Relaxed point defects in Y2Ca3Te6 (C2/m)

Each is one defect in a periodic cell, named by the atoms that it adds and removes. Nearby atoms may have rearranged, and its site needn't be the most stable one. Unless it was free, the lattice is the bulk crystal's, which may come from another functional.

Te in place of one Y atom (Ca15Te31Y9, charge -1), loosely relaxed in r2SCAN+rVV10:
55
Lattice="10.2375 0 -7.1747 8.9592 6.6491 7.188 8.9592 -6.6491 7.188" pbc="T T T"
Te 11.51 -0.063 -5.424
Ca 8.983 0.047 -3.673
Ca 12.763 2.159 -3.658
Ca 12.784 -2.179 -3.573
Te 6.466 0.012 -1.752
Te 10.194 -2.258 -1.728
Te 14.144 -0.009 -1.728
Te 10.24 2.246 -1.731
Y 7.674 -2.212 -0.005
Y 7.706 2.249 -0.033
Y 15.366 2.207 0.014
Y 15.307 -2.262 0.12
Y 19.24 4.416 0.141
Te 16.671 -4.369 1.723
Te 8.929 -0.008 1.737
Te 5.153 2.248 1.692
Te 5.159 -2.271 1.757
Te 12.746 -2.219 1.757
Te 20.56 -2.226 1.776
Te 16.568 0.015 1.794
Te 20.507 2.197 1.779
Te 12.825 2.255 1.762
Te 16.651 4.345 1.802
Ca 14.194 -4.444 3.484
Ca 17.975 -2.215 3.526
Ca 6.36 0.076 3.504
Ca 10.232 -2.257 3.643
Ca 14.066 -0.005 3.633
Ca 21.779 -0.039 3.615
Ca 10.233 2.176 3.601
Ca 17.916 2.155 3.637
Ca 14.057 4.489 3.609
Te 7.662 2.268 5.445
Te 11.83 -4.487 5.519
Te 23.028 -2.289 5.458
Te 15.34 -2.237 5.458
Te 7.563 -1.957 5.542
Te 11.538 -0.001 5.462
Te 19.242 -0.016 5.477
Te 15.308 2.275 5.459
Te 23.013 2.258 5.478
Te 11.466 4.4 5.457
Te 8.97 -4.428 5.948
Y 20.492 -2.239 7.193
Y 12.788 2.238 7.207
Y 20.467 2.225 7.186
Y 12.774 -2.162 7.273
Te 17.954 -2.256 8.937
Te 14.093 0.053 8.948
Te 17.92 2.247 8.913
Te 21.644 -0.002 8.966
Ca 15.337 -2.249 10.704
Ca 19.102 0.037 10.84
Ca 15.406 2.228 10.843
Te 16.391 -0.213 12.766

Te in place of one Y atom (Ca15Te31Y9, charge -3), loosely relaxed in r2SCAN+rVV10:
55
Lattice="10.2375 0 -7.1747 8.9592 6.6491 7.188 8.9592 -6.6491 7.188" pbc="T T T"
Te 11.528 -0.053 -5.427
Ca 9.02 0.074 -3.726
Ca 12.755 -2.172 -3.591
Ca 12.723 2.187 -3.615
Te 6.611 -0.01 -1.78
Te 10.174 -2.256 -1.728
Te 14.021 0.014 -1.679
Te 10.175 2.274 -1.709
Y 7.648 -2.252 0.009
Y 15.39 -2.261 0.03
Y 15.327 2.223 0.003
Y 7.637 2.335 0.004
Y 19.152 4.533 0.023
Te 16.695 -4.361 1.694
Te 5.114 -2.297 1.721
Te 8.812 0.055 1.695
Te 12.752 -2.247 1.778
Te 16.545 0.022 1.775
Te 5.171 2.325 1.835
Te 12.792 2.281 1.781
Te 20.449 2.252 1.76
Te 16.614 4.377 1.786
Te 20.519 -2.144 1.937
Ca 14.227 -4.424 3.478
Ca 17.915 -2.201 3.547
Ca 10.098 -2.058 3.514
Ca 6.283 0.043 3.587
Ca 14.035 -0.003 3.615
Ca 21.765 0.017 3.636
Ca 10.161 2.138 3.596
Ca 17.895 2.179 3.61
Ca 14.025 4.513 3.632
Te 7.463 -2.129 5.343
Te 11.529 -0.018 5.434
Te 15.285 2.274 5.446
Te 11.417 4.25 5.424
Te 22.974 -2.277 5.501
Te 15.28 -2.196 5.476
Te 19.19 0.015 5.492
Te 7.62 2.241 5.479
Te 22.958 2.273 5.481
Te 12.453 -5.328 5.798
Te 10.067 -3.94 5.86
Y 12.504 -2.486 7.098
Y 20.438 -2.212 7.211
Y 12.748 2.16 7.233
Y 20.436 2.235 7.205
Te 13.991 -0.052 8.888
Te 17.906 2.25 8.93
Te 17.945 -2.235 8.971
Te 21.644 0.009 8.952
Ca 15.339 -2.157 10.815
Ca 15.332 2.121 10.825
Ca 19.189 0.146 11.001
Te 16.55 -0.094 12.627

Te in place of one Y atom (Ca15Te31Y9, charge -2, atomic moments summing to 0.6 μB), loosely relaxed in r2SCAN+rVV10:
55
Lattice="10.2375 0 -7.1747 8.9592 6.6491 7.188 8.9592 -6.6491 7.188" pbc="T T T"
Te 11.5 -0.069 -5.409
Ca 8.985 0.053 -3.702
Ca 12.746 -2.187 -3.584
Ca 12.74 2.129 -3.617
Te 6.534 -0.009 -1.763
Te 10.165 -2.265 -1.721
Te 14.038 -0.003 -1.689
Te 10.182 2.265 -1.731
Y 7.649 -2.253 0.019
Y 15.332 2.223 -0.016
Y 7.662 2.293 -0.007
Y 19.158 4.524 0.02
Y 15.348 -2.27 0.059
Te 16.687 -4.37 1.699
Te 5.117 -2.289 1.737
Te 8.848 0.028 1.708
Te 20.456 2.239 1.744
Te 12.734 -2.253 1.8
Te 16.56 0.018 1.753
Te 5.167 2.325 1.786
Te 12.798 2.265 1.758
Te 16.613 4.377 1.76
Te 20.531 -2.197 1.868
Ca 14.216 -4.432 3.489
Ca 17.895 -2.207 3.545
Ca 10.102 -2.075 3.617
Ca 14.056 0.003 3.599
Ca 21.765 0.038 3.611
Ca 6.29 0.067 3.56
Ca 10.177 2.147 3.581
Ca 17.895 2.181 3.598
Ca 14.045 4.48 3.612
Te 7.418 -2.107 5.346
Te 22.968 -2.279 5.445
Te 11.553 0.003 5.431
Te 11.439 4.265 5.42
Te 15.315 -2.205 5.462
Te 19.21 0.002 5.464
Te 7.625 2.253 5.457
Te 15.306 2.262 5.456
Te 22.953 2.255 5.486
Te 12.267 -5.223 5.784
Te 9.93 -3.805 6.198
Y 12.636 -2.368 7.096
Y 20.456 -2.225 7.189
Y 12.766 2.194 7.228
Y 20.432 2.229 7.213
Te 17.948 -2.243 8.941
Te 14.003 -0.043 8.884
Te 21.668 -0.004 8.942
Te 17.933 2.266 9.003
Ca 15.354 -2.149 10.802
Ca 15.323 2.129 10.832
Ca 19.18 0.019 10.906
Te 16.613 -0.053 12.61

Ca in place of one Te atom (Ca16Te29Y10, charge +2), relaxed in r2SCAN+rVV10:
55
Lattice="10.2375 0 -7.1747 8.9592 6.6491 7.188 8.9592 -6.6491 7.188" pbc="T T T"
Ca 9.003 -0.002 -3.636
Ca 12.716 -2.155 -3.53
Ca 12.714 2.149 -3.527
Te 10.163 -2.231 -1.722
Te 6.389 0 -1.717
Te 14.096 -0.003 -1.718
Te 10.159 2.229 -1.721
Y 7.68 -2.262 0.02
Y 15.312 -2.231 0.044
Y 15.313 2.225 0.041
Y 7.681 2.26 0.021
Y 19.13 -4.427 0.078
Ca 3.706 0.001 0.097
Y 19.128 4.427 0.079
Te 8.858 0.001 1.743
Te 16.63 -4.422 1.779
Te 5.1 -2.253 1.8
Te 20.477 -2.307 1.786
Te 12.767 -2.249 1.763
Te 16.561 -0.002 1.759
Te 12.771 2.246 1.762
Te 5.097 2.257 1.8
Te 20.475 2.299 1.781
Te 16.63 4.417 1.778
Ca 14.05 -4.446 3.564
Ca 10.187 -2.154 3.581
Ca 17.87 -2.175 3.627
Ca 14.042 -0.002 3.62
Ca 21.699 -0.001 3.638
Ca 10.187 2.155 3.584
Ca 17.871 2.172 3.625
Ca 14.049 4.446 3.564
Ca 6.42 0 3.691
Te 11.444 -4.393 5.473
Te 7.645 -2.285 5.494
Te 15.277 -2.269 5.485
Te 22.954 -2.278 5.47
Te 11.493 -0.001 5.483
Te 19.18 -0.003 5.49
Te 7.644 2.289 5.492
Te 15.276 2.27 5.482
Te 22.956 2.276 5.467
Te 11.448 4.397 5.474
Y 12.757 -2.166 7.222
Y 20.432 -2.228 7.211
Y 12.76 2.168 7.221
Y 20.435 2.222 7.209
Te 17.88 -2.265 8.966
Te 14.012 -0.001 8.968
Te 21.657 -0.001 8.955
Te 17.886 2.258 8.962
Ca 19.113 -0.003 10.758
Ca 15.328 -2.146 10.866
Ca 15.325 2.15 10.862
Te 16.667 0.005 12.708

Ca in place of one Te atom (Ca16Te29Y10, charge +4), loosely relaxed in r2SCAN+rVV10:
55
Lattice="10.2375 0 -7.1747 8.9592 6.6491 7.188 8.9592 -6.6491 7.188" pbc="T T T"
Te 11.518 -0.017 -5.436
Ca 12.844 -2.191 -3.49
Ca 8.993 -0.059 -3.536
Ca 12.879 1.951 -3.417
Te 10.281 -2.253 -1.661
Te 6.462 -0.049 -1.7
Te 10.264 2.243 -1.747
Te 14.217 -0.067 -1.626
Y 7.708 -2.268 0.022
Y 7.737 2.119 0.033
Y 19.222 4.411 0.048
Y 15.385 -2.281 0.115
Y 15.327 2.272 0.058
Te 5.069 2.168 1.707
Te 16.83 -4.349 1.834
Te 5.142 -2.293 1.769
Te 12.881 -2.285 1.818
Te 8.944 -0.052 1.777
Te 16.676 -0.006 1.821
Te 12.845 2.203 1.765
Te 20.524 2.193 1.814
Te 16.694 4.377 1.758
Ca 10.275 2.18 3.542
Ca 14.109 -4.561 3.619
Ca 10.278 -2.269 3.566
Ca 6.388 -0.064 3.554
Ca 14.083 0.003 3.614
Ca 14.099 4.437 3.629
Ca 17.928 2.232 3.719
Ca 17.882 -2.176 3.79
Ca 21.905 0.122 3.851
Te 23 -2.329 5.402
Te 7.63 2.274 5.395
Te 7.726 -2.319 5.512
Te 15.39 -2.286 5.454
Te 11.555 -0.079 5.515
Te 19.3 -0.014 5.459
Te 15.344 2.192 5.486
Te 23.113 2.271 5.549
Te 11.486 4.353 5.469
Te 11.462 -4.407 5.557
Y 8.845 -4.748 7.047
Y 13.021 -2.314 7.082
Ca 8.902 0.105 7.11
Y 20.494 -2.25 7.226
Y 12.855 2.261 7.182
Y 20.51 2.216 7.264
Te 17.935 -2.295 8.908
Te 13.903 -0.076 8.926
Te 21.767 -0.038 8.938
Te 17.951 2.185 8.942
Ca 15.307 -2.246 10.651
Ca 15.367 2.12 10.719
Ca 19.226 -0.067 10.761
Te 16.601 -0.146 12.566

Ca in place of one Te atom (Ca16Te29Y10, charge +3, atomic moments summing to 0.3 μB), loosely relaxed in r2SCAN+rVV10:
55
Lattice="10.2375 0 -7.1747 8.9592 6.6491 7.188 8.9592 -6.6491 7.188" pbc="T T T"
Te 11.521 -0.027 -5.42
Ca 12.839 -2.189 -3.503
Ca 8.983 -0.046 -3.547
Ca 12.838 2.073 -3.507
Te 10.267 -2.263 -1.679
Te 6.458 -0.044 -1.7
Te 14.177 -0.035 -1.669
Te 10.26 2.229 -1.728
Y 7.708 -2.263 0.022
Ca 19.213 -0.024 0.031
Y 7.72 2.15 0.027
Y 15.335 2.248 0.047
Y 19.224 4.428 0.042
Y 15.349 -2.292 0.064
Te 5.114 2.192 1.742
Te 16.767 -4.379 1.798
Te 5.15 -2.295 1.769
Te 12.865 -2.283 1.792
Te 8.937 -0.043 1.772
Te 16.649 -0.028 1.806
Te 12.852 2.201 1.772
Te 20.527 2.206 1.806
Te 16.696 4.363 1.763
Ca 14.107 -4.539 3.619
Ca 10.275 -2.264 3.561
Ca 6.387 -0.052 3.562
Ca 14.091 -0.022 3.622
Ca 10.276 2.173 3.552
Ca 14.101 4.44 3.626
Ca 17.899 -2.219 3.736
Ca 21.85 0.028 3.748
Ca 17.927 2.207 3.703
Te 23.026 -2.311 5.435
Te 7.674 2.219 5.449
Te 11.493 -4.422 5.505
Te 7.699 -2.311 5.482
Te 15.35 -2.283 5.479
Te 11.567 -0.063 5.491
Te 19.281 -0.033 5.461
Te 15.347 2.196 5.478
Te 23.072 2.233 5.505
Te 11.498 4.349 5.47
Y 8.944 -4.606 7.149
Y 12.907 -2.32 7.163
Y 20.497 -2.255 7.227
Y 12.864 2.244 7.195
Y 20.501 2.198 7.241
Te 17.945 -2.292 8.927
Te 13.968 -0.067 8.927
Te 21.763 -0.036 8.937
Te 17.95 2.191 8.94
Ca 15.353 -2.224 10.723
Ca 15.368 2.113 10.739
Ca 19.231 -0.052 10.779
Te 16.66 -0.066 12.628

Y in place of one Te atom (Ca15Te29Y11, charge +3), loosely relaxed in r2SCAN+rVV10:
55
Lattice="10.2375 0 -7.1747 8.9592 6.6491 7.188 8.9592 -6.6491 7.188" pbc="T T T"
Ca 8.993 -0.003 -3.623
Ca 12.727 -2.146 -3.53
Ca 12.725 2.14 -3.529
Te 10.176 -2.215 -1.733
Te 6.354 0 -1.701
Te 14.125 -0.002 -1.727
Te 10.172 2.215 -1.733
Y 7.719 -2.28 0.015
Y 15.336 -2.225 0.031
Y 15.335 2.221 0.028
Y 7.719 2.28 0.016
Y 19.146 -4.421 0.068
Y 3.768 0.002 0.057
Y 19.147 4.424 0.071
Te 12.786 -2.24 1.745
Te 8.872 0 1.73
Te 16.587 -0.001 1.746
Te 12.788 2.238 1.743
Te 16.656 -4.438 1.767
Te 20.505 -2.318 1.774
Te 5.097 -2.21 1.777
Te 5.094 2.214 1.778
Te 20.504 2.309 1.769
Te 16.657 4.432 1.766
Ca 14.07 -4.429 3.525
Ca 14.07 4.431 3.522
Ca 10.214 -2.153 3.56
Ca 17.892 -2.172 3.615
Ca 14.067 0.001 3.61
Ca 21.717 -0.002 3.629
Ca 10.213 2.152 3.561
Ca 17.895 2.169 3.614
Ca 6.469 0.001 3.717
Te 22.977 -2.288 5.448
Te 22.979 2.286 5.447
Te 11.49 -4.436 5.486
Te 7.682 -2.291 5.485
Te 15.293 -2.276 5.475
Te 11.507 0.001 5.471
Te 19.2 -0.003 5.485
Te 7.684 2.295 5.487
Te 15.293 2.283 5.471
Te 11.492 4.44 5.484
Y 20.458 -2.225 7.193
Y 12.777 -2.146 7.21
Y 12.781 2.149 7.208
Y 20.461 2.22 7.193
Te 21.68 -0.001 8.939
Te 17.898 -2.261 8.959
Te 14.045 0 8.96
Te 17.898 2.259 8.955
Ca 19.124 0 10.729
Ca 15.355 -2.141 10.874
Ca 15.351 2.145 10.871
Te 16.7 0.004 12.705

Y in place of one Te atom (Ca15Te29Y11, charge +5), relaxed in r2SCAN+rVV10:
55
Lattice="10.2375 0 -7.1747 8.9592 6.6491 7.188 8.9592 -6.6491 7.188" pbc="T T T"
Te 11.536 -0.024 -5.426
Ca 12.84 -2.202 -3.476
Ca 8.992 -0.055 -3.526
Ca 12.889 1.953 -3.4
Te 10.281 -2.253 -1.657
Te 6.457 -0.049 -1.688
Te 10.281 2.23 -1.725
Te 14.224 -0.079 -1.619
Y 7.708 -2.267 0.02
Y 7.738 2.123 0.025
Y 15.366 -2.3 0.116
Y 15.302 2.283 0.064
Y 19.223 4.452 0.056
Te 5.073 2.175 1.717
Te 16.838 -4.348 1.829
Te 5.13 -2.301 1.769
Te 12.884 -2.28 1.82
Te 8.936 -0.053 1.775
Te 16.741 -0.017 1.788
Te 20.482 2.128 1.767
Te 12.853 2.188 1.771
Te 16.698 4.374 1.76
Ca 10.278 -2.283 3.539
Ca 6.362 -0.071 3.521
Ca 10.285 2.19 3.506
Ca 14.117 -4.562 3.625
Ca 14.09 -0.011 3.622
Ca 14.1 4.444 3.634
Ca 17.921 2.238 3.737
Ca 17.89 -2.205 3.816
Ca 21.911 0.109 3.865
Te 23.023 -2.32 5.413
Te 7.636 2.265 5.391
Te 15.388 -2.275 5.453
Te 19.296 -0.019 5.46
Te 15.339 2.176 5.487
Te 23.124 2.267 5.548
Te 11.474 4.348 5.468
Te 11.459 -4.404 5.561
Te 7.765 -2.254 5.562
Te 11.489 -0.086 5.552
Y 8.851 0.191 7.043
Y 8.857 -4.759 7.061
Y 13.039 -2.34 7.081
Y 20.497 -2.241 7.23
Y 12.861 2.274 7.174
Y 20.51 2.208 7.261
Te 17.935 -2.288 8.903
Te 13.89 -0.077 8.914
Te 21.772 -0.034 8.937
Te 17.944 2.178 8.932
Ca 15.312 -2.218 10.631
Ca 15.368 2.115 10.712
Ca 19.229 -0.061 10.76
Te 16.601 -0.139 12.574

Y in place of one Te atom (Ca15Te29Y11, charge +4, atomic moments summing to 0.3 μB), loosely relaxed in r2SCAN+rVV10:
55
Lattice="10.2375 0 -7.1747 8.9592 6.6491 7.188 8.9592 -6.6491 7.188" pbc="T T T"
Te 11.536 -0.027 -5.413
Ca 12.842 -2.189 -3.483
Ca 8.981 -0.047 -3.54
Ca 12.853 2.045 -3.465
Te 10.273 -2.262 -1.676
Te 6.455 -0.044 -1.696
Te 14.198 -0.047 -1.652
Te 10.266 2.223 -1.719
Y 7.709 -2.261 0.018
Y 7.72 2.15 0.024
Y 19.227 4.468 0.049
Y 15.335 -2.318 0.069
Y 15.312 2.262 0.057
Te 5.105 2.201 1.749
Te 16.774 -4.377 1.8
Te 5.135 -2.299 1.767
Te 12.87 -2.275 1.796
Te 8.933 -0.045 1.772
Te 16.694 -0.032 1.786
Te 12.857 2.189 1.773
Te 20.496 2.166 1.778
Te 16.702 4.354 1.763
Ca 10.278 -2.275 3.538
Ca 6.365 -0.06 3.53
Ca 10.288 2.183 3.518
Ca 14.109 -4.539 3.625
Ca 14.092 -0.025 3.622
Ca 14.101 4.444 3.627
Ca 17.914 -2.229 3.747
Ca 17.92 2.214 3.729
Ca 21.851 0.011 3.753
Te 23.039 -2.312 5.436
Te 11.487 -4.411 5.513
Te 7.722 -2.271 5.505
Te 15.35 -2.267 5.475
Te 11.523 -0.063 5.508
Te 19.284 -0.032 5.464
Te 7.688 2.193 5.453
Te 15.34 2.184 5.477
Te 23.079 2.223 5.497
Te 11.487 4.343 5.469
Y 8.946 -4.62 7.157
Y 12.921 -2.325 7.161
Y 20.496 -2.248 7.229
Y 8.951 0.015 7.171
Y 20.501 2.192 7.245
Y 12.874 2.258 7.184
Te 17.941 -2.286 8.927
Te 13.953 -0.058 8.915
Te 21.767 -0.036 8.939
Te 17.943 2.188 8.937
Ca 15.347 -2.198 10.699
Ca 15.363 2.109 10.723
Ca 19.234 -0.047 10.779
Te 16.652 -0.062 12.626

Y in place of one Te atom (Ca15Te29Y11, charge +2, atomic moments summing to 0.5 μB), loosely relaxed in r2SCAN+rVV10:
55
Lattice="10.2375 0 -7.1747 8.9592 6.6491 7.188 8.9592 -6.6491 7.188" pbc="T T T"
Ca 8.988 0.001 -3.611
Ca 12.729 -2.126 -3.543
Ca 12.736 2.142 -3.528
Te 10.181 -2.216 -1.73
Te 6.362 -0.009 -1.715
Te 14.118 0.001 -1.708
Te 10.176 2.215 -1.735
Y 7.707 -2.266 0.014
Y 15.335 -2.222 0.037
Y 15.351 2.24 0.033
Y 7.686 2.252 0.016
Y 19.153 -4.444 0.074
Y 3.78 0.009 0.065
Y 19.154 4.437 0.064
Te 8.872 -0.001 1.74
Te 16.597 -0.001 1.749
Te 12.788 2.233 1.744
Te 16.652 -4.438 1.766
Te 20.497 -2.317 1.774
Te 5.102 -2.217 1.779
Te 12.785 -2.249 1.753
Te 5.094 2.227 1.789
Te 20.501 2.313 1.77
Te 16.663 4.438 1.771
Ca 14.07 -4.445 3.532
Ca 14.071 4.439 3.527
Ca 17.894 -2.18 3.617
Ca 10.212 -2.149 3.567
Ca 14.071 0.003 3.609
Ca 21.716 -0.003 3.627
Ca 10.215 2.163 3.568
Ca 17.894 2.18 3.615
Ca 6.452 0.007 3.713
Te 22.979 2.295 5.439
Te 11.486 -4.435 5.482
Te 7.679 -2.299 5.485
Te 15.294 -2.281 5.467
Te 22.986 -2.272 5.461
Te 11.514 0.001 5.475
Te 19.196 -0.002 5.482
Te 7.681 2.29 5.48
Te 15.298 2.28 5.465
Te 11.494 4.436 5.479
Y 12.783 -2.158 7.214
Y 20.44 -2.244 7.194
Y 12.786 2.163 7.208
Y 20.46 2.219 7.19
Te 21.682 -0.002 8.931
Te 17.898 -2.263 8.958
Te 14.041 0.003 8.957
Te 17.901 2.266 8.955
Ca 19.127 -0.012 10.724
Ca 15.351 -2.157 10.854
Ca 15.35 2.145 10.861
Te 16.688 0.001 12.684

Y in place of one Ca atom (Ca29Te60Y21, charge +1), relaxed in r2SCAN+rVV10:
110
Lattice="5.1199 -13.2982 7.1853 -5.1199 -13.2982 -7.1853 14.0769 6.6491 -7.172" pbc="T T T"
Te 10.148 -6.649 -12.577
Ca 7.679 -11.125 -10.767
Ca 3.803 -8.838 -10.77
Y 7.677 -6.65 -10.768
Te 5.208 -6.649 -8.957
Te 12.764 -15.552 -8.898
Te 9.002 -13.291 -8.9
Te 5.094 -11.032 -8.922
Te 12.769 -11.049 -8.906
Te 1.25 -8.902 -8.916
Te 8.914 -8.845 -8.947
Te 8.913 -4.455 -8.949
Te 12.767 -2.249 -8.903
Te 12.762 2.252 -8.898
Y 2.564 -15.527 -7.182
Y 10.225 -15.534 -7.178
Y 2.558 -11.073 -7.184
Y 10.251 -11.062 -7.171
Y 6.387 -8.896 -7.152
Y 6.387 -4.402 -7.154
Y 10.249 -2.237 -7.172
Y 10.226 2.236 -7.178
Te 3.802 -13.295 -5.451
Te 3.862 -8.895 -5.451
Te 7.628 -6.649 -5.453
Te 7.715 -2.256 -5.451
Te 11.474 0.007 -5.451
Te 7.634 -19.947 -5.443
Te 11.559 -17.752 -5.403
Te 3.866 -17.689 -5.446
Te 7.709 -15.55 -5.443
Te 0.029 -15.55 -5.447
Te 11.472 -13.306 -5.45
Te 0.027 -11.047 -5.449
Te 7.713 -11.042 -5.45
Te 11.539 -8.904 -5.44
Te 15.31 -6.65 -5.436
Te -0.046 -6.649 -5.444
Te 3.862 -4.401 -5.45
Te 11.539 -4.395 -5.443
Te 11.561 4.452 -5.401
Ca 5.11 -19.946 -3.59
Ca 1.285 -17.768 -3.591
Ca 8.922 -17.757 -3.583
Ca -2.524 -15.49 -3.593
Ca 5.114 -15.477 -3.586
Ca 12.795 -15.472 -3.582
Ca 1.289 -13.299 -3.588
Ca 8.959 -13.298 -3.58
Ca -2.524 -11.107 -3.591
Ca 5.116 -11.118 -3.585
Ca 12.796 -11.117 -3.579
Ca 1.277 -8.826 -3.588
Ca 8.958 -8.827 -3.581
Ca 5.119 -6.649 -3.578
Ca 12.797 -6.648 -3.581
Ca 1.278 -4.472 -3.586
Ca 8.961 -4.471 -3.581
Ca 5.121 -2.176 -3.591
Ca 12.799 -2.182 -3.583
Ca 8.962 0.001 -3.581
Te 2.537 -24.35 -1.726
Te 2.597 -19.951 -1.727
Te 6.369 -17.696 -1.729
Te 2.532 -15.556 -1.731
Te 10.213 -15.563 -1.734
Te -1.234 -13.298 -1.735
Te 6.443 -13.297 -1.73
Te 14.121 -13.306 -1.713
Te 2.531 -11.037 -1.737
Te 10.213 -11.044 -1.732
Te 6.372 -8.905 -1.735
Te 14.055 -8.901 -1.719
Te 2.6 -6.644 -1.727
Te 10.282 -6.649 -1.725
Te 6.372 -4.389 -1.738
Te 14.057 -4.394 -1.723
Te 10.217 -2.251 -1.733
Te 2.537 -2.247 -1.728
Te 6.446 0 -1.732
Y 0.012 -24.349 -0.025
Y 3.84 -22.171 0.007
Y 3.834 -17.719 0.005
Y 0.004 -15.53 0.004
Y 7.669 -15.523 0.004
Y 0.007 -11.068 0.003
Y 7.679 -11.067 0.004
Y 3.84 -8.879 0.004
Y 11.511 -8.88 0.006
Y 3.849 -4.423 0.005
Y 11.515 -4.418 0.005
Y 0.011 -2.247 -0.023
Te 1.303 -22.212 1.745
Te 1.301 -17.696 1.743
Te 5.145 -15.56 1.745
Te 8.92 -13.3 1.734
Te 5.146 -11.043 1.741
Te 12.831 -11.047 1.742
Te 1.304 -8.901 1.741
Te 8.987 -8.908 1.744
Te 5.076 -6.649 1.74
Te 1.305 -4.383 1.742
Ca 2.557 -19.949 3.59
Ca 2.558 -15.477 3.591
Ca 6.399 -13.298 3.585
Ca 2.561 -11.119 3.589
Ca 10.242 -11.122 3.595
Ca 6.402 -8.83 3.593
Ca 2.559 -6.648 3.589
Te 3.89 -13.298 5.46

Ca in place of one Y atom (Ca31Te60Y19, charge -1), relaxed in r2SCAN+rVV10:
110
Lattice="5.1199 -13.2982 7.1853 -5.1199 -13.2982 -7.1853 14.0769 6.6491 -7.172" pbc="T T T"
Te 10.209 -6.692 -12.59
Ca 7.685 -11.12 -10.767
Ca 3.835 -8.826 -10.767
Ca 11.504 -8.832 -10.77
Ca 7.676 -6.632 -10.791
Te 12.734 -15.513 -8.947
Te 8.988 -13.299 -8.901
Te 5.092 -11.044 -8.916
Te 12.767 -11.037 -8.909
Te 1.259 -8.894 -8.91
Te 8.921 -8.903 -8.905
Te 5.162 -6.651 -8.906
Te 8.933 -4.394 -8.904
Te 12.772 -2.266 -8.906
Te 12.776 2.245 -8.9
Ca 14.074 -17.717 -7.171
Y 10.271 -15.552 -7.174
Y 2.558 -15.532 -7.18
Y 2.553 -11.061 -7.186
Y 10.233 -11.073 -7.181
Y 6.396 -8.882 -7.179
Y 14.074 -8.877 -7.172
Y 6.398 -4.416 -7.183
Y 10.239 -2.231 -7.178
Y 10.246 2.23 -7.181
Te -0.032 -6.651 -5.457
Te 7.624 -19.95 -5.443
Te 3.862 -17.693 -5.442
Te 11.49 -17.688 -5.398
Te 0.033 -15.562 -5.443
Te 7.696 -15.544 -5.445
Te 3.795 -13.297 -5.449
Te 11.465 -13.293 -5.436
Te 0.035 -11.046 -5.443
Te 7.702 -11.042 -5.432
Te 3.866 -8.908 -5.438
Te 11.54 -8.907 -5.433
Te 7.633 -6.651 -5.444
Te 15.308 -6.651 -5.436
Te 3.865 -4.396 -5.441
Te 11.543 -4.393 -5.432
Te 7.708 -2.258 -5.435
Te 11.474 -0.003 -5.438
Te 11.538 4.386 -5.431
Ca 5.114 -19.955 -3.584
Ca 1.276 -17.775 -3.588
Ca 8.959 -17.757 -3.587
Ca 5.12 -15.478 -3.593
Ca 12.812 -15.492 -3.609
Ca 1.277 -13.298 -3.592
Ca 8.955 -13.307 -3.585
Ca -2.573 -11.123 -3.617
Ca 5.117 -11.121 -3.586
Ca 12.797 -11.125 -3.58
Ca 1.272 -8.827 -3.594
Ca 8.955 -8.828 -3.582
Ca -2.551 -6.652 -3.592
Ca 5.117 -6.651 -3.59
Ca 12.797 -6.65 -3.58
Ca 1.273 -4.471 -3.591
Ca 8.958 -4.472 -3.585
Ca 16.648 -4.473 -3.555
Ca 5.115 -2.176 -3.59
Ca 12.803 -2.179 -3.579
Ca 8.96 0 -3.585
Ca 16.627 -0.002 -3.581
Te 2.58 -24.335 -1.771
Te 2.602 -19.942 -1.731
Te 6.367 -17.69 -1.738
Te 2.534 -15.553 -1.738
Te 10.216 -15.546 -1.721
Te -1.234 -13.299 -1.736
Te 6.44 -13.299 -1.728
Te 14.118 -13.301 -1.717
Te 2.532 -11.041 -1.741
Te 10.207 -11.044 -1.732
Te 6.366 -8.906 -1.737
Te 14.04 -8.909 -1.726
Te 2.605 -6.652 -1.736
Te 10.279 -6.649 -1.723
Te 6.369 -4.393 -1.738
Te 14.04 -4.398 -1.729
Te 2.54 -2.261 -1.742
Te 10.21 -2.259 -1.732
Te 6.45 -0.003 -1.729
Y 3.801 -22.2 0.004
Y 3.841 -17.721 0.01
Y 7.678 -15.531 0.005
Y 0.001 -11.073 0
Y 7.676 -11.066 0.009
Y 3.834 -8.881 0.007
Y 11.511 -8.885 0.013
Y 3.83 -4.42 0.007
Y 11.523 -4.413 0.014
Y -0.001 -2.19 -0.001
Te 1.304 -17.688 1.735
Te 5.153 -15.555 1.737
Te 8.911 -13.297 1.735
Te 5.141 -11.046 1.731
Te 12.827 -11.043 1.748
Te 1.303 -8.913 1.735
Te 8.976 -8.898 1.736
Te 5.076 -6.652 1.729
Te 1.299 -4.404 1.727
Te 1.34 -22.165 1.778
Ca 2.567 -15.483 3.597
Ca 6.399 -13.282 3.618
Ca 10.234 -11.106 3.603
Ca 6.378 -8.844 3.623
Te 3.867 -13.342 5.414
